Relaxed structures from a DFT study of the reaction SiH2(g) + H* → SiH3* (insertion in a surface bond) at a surface Ga atom on H-covered GaN(0001)

They can include metastable forms and reference structures, such as a clean host or a free molecule. Learned potentials proposed many of the starting structures, and made any amorphous part.

A slab (B3F9Ga48H20N48Si), relaxed in r2SCAN+rVV10 with the first 45 atoms held:
129
Lattice="11.0051 0 0 -5.5026 9.5307 0 0 0 27.5" pbc="T T F"
F 3.091 1.156 6
F 8.459 2.099 6
F -0.544 3.099 6
F -2.412 4.332 6
F 2.956 5.276 6
F 4.958 6.276 6
F 3.091 7.509 6
F -2.546 8.453 6
F -0.544 9.453 6
B 3.668 0 6.457
B -1.834 3.177 6.457
B 3.668 6.354 6.457
H 9.171 0 6.987
H 0.917 1.588 6.987
H 6.42 1.588 6.987
H 3.668 3.177 6.987
H 0.917 4.765 6.987
H 6.42 4.765 6.987
H -1.834 6.354 6.987
H -4.585 7.942 6.987
H 0.917 7.942 6.987
N 3.668 0 7.997
N 9.171 0 7.997
N 0.917 1.588 7.997
N 6.42 1.588 7.997
N -1.834 3.177 7.997
N 3.668 3.177 7.997
N 0.917 4.765 7.997
N 6.42 4.765 7.997
N -1.834 6.354 7.997
N 3.668 6.354 7.997
N -4.585 7.942 7.997
N 0.917 7.942 7.997
Ga 1.834 0 8.635
Ga 7.337 0 8.635
Ga -0.917 1.588 8.635
Ga 4.586 1.588 8.635
Ga 1.834 3.177 8.635
Ga 7.337 3.177 8.635
Ga -0.917 4.765 8.635
Ga 4.585 4.765 8.635
Ga -3.668 6.354 8.635
Ga 1.834 6.354 8.635
Ga -0.917 7.942 8.635
Ga 4.585 7.942 8.635
N -0.914 1.585 10.58
N 4.587 1.593 10.578
N 1.834 3.176 10.568
N 7.332 3.181 10.578
N -0.914 4.774 10.581
N 4.587 4.762 10.582
N -3.667 6.356 10.57
N 1.83 6.354 10.584
N -0.916 7.936 10.575
N 4.591 7.942 10.581
N -3.675 9.53 10.575
N 1.833 9.526 10.563
Ga 0.921 1.584 11.228
Ga 6.423 1.587 11.215
Ga -1.833 3.181 11.217
Ga 3.667 3.176 11.226
Ga 0.918 4.764 11.226
Ga 6.42 4.771 11.226
Ga -1.834 6.359 11.237
Ga 3.668 6.354 11.227
Ga -4.581 7.944 11.236
Ga 0.91 7.942 11.231
Ga -1.837 9.526 11.217
Ga 3.667 9.526 11.216
N 6.433 1.58 13.144
N 3.662 9.521 13.148
N 0.923 1.586 13.165
N -1.832 3.186 13.179
N 3.661 3.172 13.169
N 0.922 4.758 13.166
N 6.417 4.777 13.166
N -1.838 6.364 13.177
N 3.668 6.352 13.2
N -4.573 7.945 13.174
N 0.904 7.946 13.168
N -1.839 9.525 13.164
Ga 1.834 0.003 13.845
Ga 4.603 1.577 13.777
Ga 10.094 1.561 13.777
Ga 1.825 3.17 13.842
Ga 7.31 3.178 13.786
Ga 4.597 4.74 13.801
Ga -0.903 4.797 13.807
Ga 1.799 6.359 13.806
Ga 4.608 7.969 13.805
Ga 1.836 9.524 13.836
Ga -3.666 6.359 13.863
Ga -0.922 7.948 13.85
N 4.631 1.588 15.698
N 10.071 1.562 15.719
N 7.319 3.192 15.742
N 1.837 9.519 15.743
N 1.823 0.014 15.789
N 1.827 3.164 15.778
N 4.584 4.735 15.803
N -0.894 4.788 15.773
N 1.804 6.354 15.767
N 7.333 6.353 15.777
N -0.926 7.953 15.796
N 4.602 7.959 15.766
Ga -1.831 3.179 16.023
Ga 3.658 6.364 16.045
Ga 3.669 0.036 16.329
Ga 3.659 3.112 16.341
Ga 9.139 0 16.505
Ga 0.878 1.587 16.508
Ga 6.453 1.569 16.467
Ga 0.931 4.75 16.529
Ga 6.448 4.784 16.528
Ga -1.852 6.369 16.528
Ga -4.566 7.935 16.527
Ga 0.913 7.971 16.519
H 3.873 0.377 18.04
H 0.666 1.636 18.032
H 6.45 1.613 18.013
H 3.858 2.795 18.047
H 9.17 0.01 18.051
H 6.404 4.721 18.076
H 0.971 4.757 18.079
H -1.831 6.334 18.077
H 6.415 7.946 18.077
H 0.938 7.951 18.068
H 2.395 1.565 19.225
Si 3.905 1.573 19.182

A slab (B3F9Ga48H20N48Si), relaxed in r2SCAN+rVV10 with the first 45 atoms held:
129
Lattice="11.0051 0 0 -5.5026 9.5307 0 0 0 27.5" pbc="T T F"
F 3.091 1.156 6
F 8.459 2.099 6
F -0.544 3.099 6
F -2.412 4.332 6
F 2.956 5.276 6
F 4.958 6.276 6
F 3.091 7.509 6
F -2.546 8.453 6
F -0.544 9.453 6
B 3.668 0 6.457
B -1.834 3.177 6.457
B 3.668 6.354 6.457
H 9.171 0 6.987
H 0.917 1.588 6.987
H 6.42 1.588 6.987
H 3.668 3.177 6.987
H 0.917 4.765 6.987
H 6.42 4.765 6.987
H -1.834 6.354 6.987
H -4.585 7.942 6.987
H 0.917 7.942 6.987
N 3.668 0 7.997
N 9.171 0 7.997
N 0.917 1.588 7.997
N 6.42 1.588 7.997
N -1.834 3.177 7.997
N 3.668 3.177 7.997
N 0.917 4.765 7.997
N 6.42 4.765 7.997
N -1.834 6.354 7.997
N 3.668 6.354 7.997
N -4.585 7.942 7.997
N 0.917 7.942 7.997
Ga 1.834 0 8.635
Ga 7.337 0 8.635
Ga -0.917 1.588 8.635
Ga 4.586 1.588 8.635
Ga 1.834 3.177 8.635
Ga 7.337 3.177 8.635
Ga -0.917 4.765 8.635
Ga 4.585 4.765 8.635
Ga -3.668 6.354 8.635
Ga 1.834 6.354 8.635
Ga -0.917 7.942 8.635
Ga 4.585 7.942 8.635
N 7.339 -0.001 10.568
N 4.585 1.593 10.582
N 10.09 1.58 10.58
N 1.835 3.177 10.568
N 7.332 3.173 10.579
N -0.916 4.769 10.578
N 4.588 4.761 10.577
N -3.67 6.358 10.564
N 1.829 6.355 10.575
N -0.913 7.943 10.58
N 4.586 7.947 10.575
N -3.673 9.528 10.583
Ga 3.668 0.001 11.227
Ga 0.917 1.588 11.223
Ga 6.418 1.583 11.226
Ga -1.832 3.173 11.218
Ga 3.669 3.181 11.23
Ga 0.919 4.769 11.224
Ga 6.422 4.768 11.22
Ga -1.836 6.358 11.219
Ga 3.668 6.357 11.221
Ga 0.921 7.942 11.231
Ga 6.411 7.942 11.233
Ga 3.669 9.524 11.238
N 3.667 0.004 13.2
N 0.92 1.592 13.16
N 6.415 1.576 13.166
N -1.83 3.17 13.18
N 3.666 3.187 13.174
N 0.921 4.768 13.158
N 6.431 4.774 13.151
N -1.839 6.362 13.151
N 3.669 6.355 13.168
N 0.928 7.944 13.166
N 6.405 7.938 13.17
N 3.664 9.518 13.177
Ga 4.596 1.616 13.806
Ga 10.101 1.555 13.806
Ga 1.823 3.182 13.828
Ga 7.311 3.174 13.785
Ga -0.908 4.792 13.785
Ga 4.607 4.777 13.803
Ga -3.666 6.362 13.839
Ga 1.833 6.354 13.829
Ga -0.895 7.918 13.803
Ga -3.704 9.525 13.807
Ga 4.579 7.935 13.857
Ga 1.835 9.526 13.862
N 7.321 3.156 15.733
N -0.927 4.789 15.737
N 4.637 4.766 15.743
N -3.66 6.369 15.743
N 1.801 -0.001 15.767
N 7.331 0.002 15.775
N -0.896 1.562 15.77
N 4.58 1.622 15.812
N 1.82 3.186 15.753
N 1.816 6.347 15.758
N -0.901 7.93 15.762
N 4.573 7.927 15.805
Ga 9.173 3.17 16.026
Ga -1.847 9.522 16.047
Ga 3.653 6.32 16.337
Ga 3.644 3.24 16.35
Ga 0.929 1.606 16.521
Ga 6.448 1.572 16.528
Ga 0.895 4.77 16.488
Ga 6.478 4.782 16.485
Ga -1.863 6.36 16.51
Ga 0.936 7.948 16.517
Ga 6.416 7.911 16.523
Ga 3.647 9.516 16.53
H 0.835 4.74 18.033
H 6.63 4.727 18.016
H 3.396 5.966 18.042
H 9.169 0.024 18.079
H 0.97 1.613 18.07
H 6.407 1.637 18.076
H 3.408 3.565 18.051
H -1.814 6.361 18.056
H -4.562 7.932 18.072
H 0.919 7.925 18.067
Si 3.385 4.779 19.193
H 4.897 4.784 19.185
